Relaxed surfaces of NiZn4S5 (I-4)

Miller indices refer to the conventional cell with roughly a = 8.5 Å, c = 5.4 Å. A slab's termination, or an adsorbate's site, needn't be the most stable one. Unless it was free, the lattice is the bulk crystal's, which may come from another functional.

A (210) slab with H added as an adsorbate (1 H, 8 Ni, 40 S and 32 Zn atoms, net moment 0.5 μB), relaxed in RPBE with the first 40 atoms held:
81
Lattice="5.372 0 0 0 38.4272 0 0 0 20.0181" pbc="T T F"
S 1.38 9.63 5.646
S 1.301 17.351 5.631
S 1.38 28.844 5.646
S 1.301 36.564 5.631
S 1.24 2.002 5.742
S 1.278 5.697 5.713
S 1.352 13.503 5.673
S 1.24 21.216 5.742
S 1.278 24.91 5.713
S 1.352 32.716 5.673
Ni 0.083 3.865 6.1
Ni 0.083 23.078 6.1
Zn 0.286 7.703 6.242
Zn 0.286 26.917 6.242
Zn 0.204 0.029 6.302
Zn 0.299 11.555 6.275
Zn 0.249 15.418 6.295
Zn 0.204 19.243 6.302
Zn 0.299 30.769 6.275
Zn 0.249 34.632 6.295
Ni 2.491 17.308 7.574
Ni 2.491 36.522 7.574
Zn 2.567 1.941 7.668
Zn 2.589 5.734 7.653
Zn 2.603 9.656 7.66
Zn 2.609 13.494 7.66
Zn 2.567 21.155 7.668
Zn 2.589 24.948 7.653
Zn 2.603 28.869 7.66
Zn 2.609 32.708 7.66
S 4.023 3.838 7.801
S 3.951 7.696 7.805
S 4.023 23.052 7.801
S 3.951 26.91 7.805
S 4.019 11.572 7.892
S 3.913 15.486 7.859
S 3.881 19.152 7.869
S 4.019 30.786 7.892
S 3.913 34.7 7.859
S 3.881 38.366 7.869
S 1.338 17.302 9.628
S 1.194 28.916 9.649
S 1.335 36.487 9.624
S 1.299 1.941 9.728
S 1.341 5.792 9.719
Zn 5.345 7.662 9.723
S 1.172 9.708 9.658
S 1.232 13.389 9.668
S 1.267 21.17 9.713
S 1.337 25.021 9.716
S 1.227 32.575 9.655
Zn 5.268 3.891 9.904
Ni 5.155 11.575 9.947
Zn 5.305 15.382 9.854
Zn 5.29 19.215 9.858
Zn 5.274 23.13 9.866
Zn 5.251 26.917 9.85
Ni 5.175 30.758 9.947
Zn 5.296 34.569 9.857
Zn 5.304 38.415 9.862
Zn 2.85 9.812 11.193
Zn 2.94 13.486 11.225
Zn 2.989 17.324 11.242
Zn 2.886 28.823 11.215
Zn 2.933 32.637 11.22
Zn 2.99 36.488 11.236
Zn 2.998 1.911 11.316
Ni 2.924 5.482 11.254
Zn 2.971 21.164 11.277
Ni 2.766 24.995 11.418
S 3.706 7.588 11.562
S 3.965 23.166 11.807
S 3.925 26.853 11.777
S 4.041 34.544 11.845
S 4.055 15.384 11.851
S 4.072 19.242 11.876
S 3.986 30.707 11.891
S 4.085 38.391 11.875
S 4.138 3.803 11.961
S 4.011 11.562 11.952
H 4.536 7.706 12.631

A (210) slab with H added as an adsorbate (1 H, 8 Ni, 40 S and 32 Zn atoms, net moment 0.9 μB), relaxed in RPBE with the first 40 atoms held:
81
Lattice="5.372 0 0 0 38.4272 0 0 0 20.0181" pbc="T T F"
S 1.38 9.63 5.646
S 1.301 17.351 5.631
S 1.38 28.844 5.646
S 1.301 36.564 5.631
S 1.24 2.002 5.742
S 1.278 5.697 5.713
S 1.352 13.503 5.673
S 1.24 21.216 5.742
S 1.278 24.91 5.713
S 1.352 32.716 5.673
Ni 0.083 3.865 6.1
Ni 0.083 23.078 6.1
Zn 0.286 7.703 6.242
Zn 0.286 26.917 6.242
Zn 0.204 0.029 6.302
Zn 0.299 11.555 6.275
Zn 0.249 15.418 6.295
Zn 0.204 19.243 6.302
Zn 0.299 30.769 6.275
Zn 0.249 34.632 6.295
Ni 2.491 17.308 7.574
Ni 2.491 36.522 7.574
Zn 2.567 1.941 7.668
Zn 2.589 5.734 7.653
Zn 2.603 9.656 7.66
Zn 2.609 13.494 7.66
Zn 2.567 21.155 7.668
Zn 2.589 24.948 7.653
Zn 2.603 28.869 7.66
Zn 2.609 32.708 7.66
S 4.023 3.838 7.801
S 3.951 7.696 7.805
S 4.023 23.052 7.801
S 3.951 26.91 7.805
S 4.019 11.572 7.892
S 3.913 15.486 7.859
S 3.881 19.152 7.869
S 4.019 30.786 7.892
S 3.913 34.7 7.859
S 3.881 38.366 7.869
S 1.334 17.308 9.626
S 1.193 28.905 9.648
S 1.339 36.456 9.624
S 1.271 1.905 9.736
S 1.257 5.78 9.666
S 1.207 9.752 9.654
S 1.22 13.406 9.656
S 1.267 21.172 9.712
S 1.338 25.018 9.716
S 1.231 32.557 9.655
Zn 5.29 38.352 9.842
Zn 5.265 3.856 9.856
Zn 5.187 7.747 9.895
Ni 5.177 11.586 9.941
Zn 5.29 15.394 9.859
Zn 5.287 19.217 9.858
Zn 5.274 23.127 9.865
Zn 5.249 26.906 9.851
Ni 5.174 30.744 9.947
Zn 5.291 34.534 9.851
Ni 2.391 7.067 10.948
Zn 2.92 13.513 11.218
Zn 2.982 17.341 11.243
Zn 2.881 28.799 11.215
Zn 2.934 32.594 11.22
Zn 2.984 36.413 11.236
Zn 2.967 1.749 11.274
Zn 2.899 9.735 11.257
Zn 2.968 21.167 11.277
Ni 2.763 24.988 11.42
H 3.145 4.615 11.609
S 3.967 23.166 11.808
S 3.929 26.84 11.781
S 4.085 3.682 11.924
S 4.002 11.615 11.9
S 4.043 15.407 11.851
S 4.073 19.254 11.877
S 3.992 30.676 11.895
S 4.052 34.495 11.852
S 4.1 38.312 11.882
S 4.07 7.839 11.978

A (210) slab (8 Ni, 40 S and 32 Zn atoms), relaxed in RPBE with the first 40 atoms held:
80
Lattice="5.372 0 0 0 38.4272 0 0 0 20.0181" pbc="T T F"
S 1.38 9.63 5.646
S 1.301 17.351 5.631
S 1.38 28.844 5.646
S 1.301 36.564 5.631
S 1.24 2.002 5.742
S 1.278 5.697 5.713
S 1.352 13.503 5.673
S 1.24 21.216 5.742
S 1.278 24.91 5.713
S 1.352 32.716 5.673
Ni 0.083 3.865 6.1
Ni 0.083 23.078 6.1
Zn 0.286 7.703 6.242
Zn 0.286 26.917 6.242
Zn 0.204 0.029 6.302
Zn 0.299 11.555 6.275
Zn 0.249 15.418 6.295
Zn 0.204 19.243 6.302
Zn 0.299 30.769 6.275
Zn 0.249 34.632 6.295
Ni 2.491 17.308 7.574
Ni 2.491 36.522 7.574
Zn 2.567 1.941 7.668
Zn 2.589 5.734 7.653
Zn 2.603 9.656 7.66
Zn 2.609 13.494 7.66
Zn 2.567 21.155 7.668
Zn 2.589 24.948 7.653
Zn 2.603 28.869 7.66
Zn 2.609 32.708 7.66
S 4.023 3.838 7.801
S 3.951 7.696 7.805
S 4.023 23.052 7.801
S 3.951 26.91 7.805
S 4.019 11.572 7.892
S 3.913 15.486 7.859
S 3.881 19.152 7.869
S 4.019 30.786 7.892
S 3.913 34.7 7.859
S 3.881 38.366 7.869
S 1.332 17.285 9.629
S 1.333 36.499 9.629
S 1.263 1.948 9.714
S 1.334 5.806 9.718
S 1.195 9.704 9.651
S 1.227 13.371 9.659
S 1.265 21.162 9.713
S 1.336 25.02 9.717
S 1.194 28.919 9.65
S 1.227 32.584 9.658
Zn 5.274 3.909 9.868
Zn 5.251 7.703 9.852
Ni 5.179 11.55 9.947
Zn 5.293 15.362 9.859
Zn 5.29 19.202 9.86
Zn 5.276 23.123 9.867
Zn 5.252 26.916 9.851
Ni 5.175 30.763 9.947
Zn 5.295 34.575 9.858
Zn 5.288 38.414 9.86
Zn 2.89 9.615 11.218
Zn 2.933 13.439 11.226
Zn 2.985 17.303 11.244
Zn 2.887 28.827 11.217
Zn 2.934 32.652 11.224
Zn 2.986 36.514 11.245
Zn 2.968 1.938 11.278
Zn 2.971 21.153 11.277
Ni 2.761 5.778 11.42
Ni 2.766 24.992 11.418
S 3.958 3.948 11.805
S 3.921 7.64 11.777
S 4.036 15.356 11.847
S 3.963 23.161 11.805
S 3.924 26.855 11.776
S 4.039 34.567 11.845
S 4.065 0.013 11.874
S 3.988 11.506 11.888
S 4.067 19.228 11.874
S 3.984 30.718 11.89
